Relaxed structures from a DFT study of cleavage through a sheet of interstitial He in the (10-10) plane of AlN (P63mc); wurtzite structure, 1.62 He per nm² or 1 per 4 primitive cells of the plane, neutral cell, cut between atomic planes 1.79 Å apart, with Al and N outermost on both sides

They can include metastable forms, forms that only their symmetry keeps from distorting, and reference structures, such as a clean host or a free molecule. Many lattices were held, and may come from another functional. Learned potentials proposed many of the starting structures, and made any amorphous part.

A slab (32 Al, 1 He and 32 N atoms), relaxed in r2SCAN with the first 16 atoms held:
65
Lattice="6.2097 -4.9754 0 6.2097 4.9754 0 0 0 21.5" pbc="T T F"
N 6.21 -4.375 9.835
Al 3.105 -2.476 9.835
Al 6.21 -2.476 9.835
Al 9.315 -2.476 9.835
N 3.105 0.6 9.835
N 6.21 0.6 9.835
N 9.315 0.6 9.835
Al 6.21 2.499 9.835
Al 6.21 -4.964 11.628
N 3.105 -1.887 11.628
N 6.21 -1.887 11.628
N 9.315 -1.887 11.628
Al 3.105 0.011 11.628
Al 6.21 0.011 11.628
Al 9.315 0.011 11.628
N 6.21 3.088 11.628
N 3.105 -2.382 6.318
N 6.21 -2.382 6.316
N 9.314 -2.382 6.318
N 6.21 2.593 6.318
Al 6.21 -4.11 6.572
Al 3.105 0.865 6.572
Al 6.209 0.865 6.572
Al 9.314 0.866 6.573
Al 4.658 -1.79 7.033
Al 7.762 -1.79 7.032
Al 4.657 3.186 7.032
Al 7.762 3.185 7.033
N 1.553 0.101 7.106
N 4.657 0.101 7.107
N 7.761 0.101 7.107
N 10.868 0.101 7.107
N 4.657 -1.896 8.992
N 7.762 -1.897 8.991
Al 1.553 -0.026 9.021
Al 4.657 -0.026 9.021
Al 7.762 -0.026 9.022
Al 10.867 -0.025 9.021
N 4.657 3.079 8.991
N 7.762 3.079 8.992
Al 4.657 -2.514 12.441
Al 7.762 -2.514 12.443
Al 4.657 2.462 12.442
Al 7.762 2.461 12.441
N 1.552 0.591 12.471
N 4.657 0.591 12.472
N 7.762 0.59 12.471
N 10.867 0.59 12.471
N 4.656 -2.389 14.356
N 7.761 -2.389 14.357
Al 1.551 0.696 14.43
Al 4.657 0.696 14.431
Al 7.762 0.695 14.431
Al 10.866 0.695 14.43
N 4.657 2.587 14.357
N 7.762 2.586 14.356
Al 3.104 -1.625 14.892
Al 6.208 -1.625 14.891
Al 9.314 -1.624 14.89
Al 6.21 3.35 14.891
N 6.208 -4.873 15.145
N 3.104 0.103 15.145
N 6.209 0.103 15.145
N 9.314 0.103 15.146
He 1.725 0.098 19.678

A periodic cell of the crystal with a sheet of the guest (32 Al, 1 He and 32 N atoms), relaxed in r2SCAN with its height free:
65
Lattice="6.2097 -4.9754 0 6.2097 4.9754 0 0 0 10.7831" pbc="T T T"
He 10.881 -0.78 0.006
N 3.12 -1.911 0.906
N 6.223 -1.911 0.906
N 9.311 -1.917 0.914
Al 0.043 0.007 0.922
Al 3.123 -0.012 0.907
Al 6.22 -0.012 0.907
Al 9.3 0.007 0.922
N 6.241 3.058 0.914
Al 4.671 -2.496 1.81
Al 7.773 -2.498 1.811
N 1.579 0.58 1.817
N 4.671 0.575 1.809
N 7.764 0.58 1.817
N 10.881 0.587 1.816
Al 4.671 2.469 1.816
Al 7.78 2.478 1.811
N 4.671 -1.907 3.605
N 7.774 -1.909 3.605
Al 1.57 -0.011 3.608
Al 4.671 -0.011 3.605
Al 7.773 -0.011 3.608
Al 10.881 -0.008 3.602
N 4.671 3.066 3.605
N 7.779 3.067 3.605
N 6.226 -4.397 4.5
Al 3.12 -2.498 4.502
Al 6.223 -2.498 4.502
N 3.12 0.58 4.503
N 6.223 0.58 4.503
N 9.327 0.579 4.5
Al 3.118 2.478 4.501
Al 6.225 2.478 4.501
N 3.118 -1.908 6.295
N 6.225 -1.908 6.295
N 9.328 -1.909 6.293
Al 0.018 -0.01 6.291
Al 3.119 -0.01 6.296
Al 6.224 -0.01 6.296
Al 9.325 -0.01 6.291
N 6.225 3.067 6.293
Al 4.671 -2.49 7.191
Al 7.776 -2.497 7.194
N 1.568 0.579 7.194
N 4.671 0.573 7.193
N 7.775 0.579 7.194
N 10.881 0.587 7.177
Al 4.671 2.471 7.187
Al 7.776 2.479 7.194
N 4.671 -1.911 8.989
N 7.776 -1.906 8.987
Al 1.566 -0.008 8.99
Al 4.671 -0.012 8.989
Al 7.777 -0.008 8.99
Al 10.881 0.008 8.956
N 4.671 3.058 8.969
N 7.777 3.069 8.987
N 6.233 -4.387 9.886
Al 3.117 -2.495 9.89
Al 6.226 -2.495 9.89
N 3.12 0.573 9.893
N 6.223 0.573 9.893
N 9.319 0.588 9.886
Al 3.11 2.467 9.885
Al 6.233 2.467 9.885
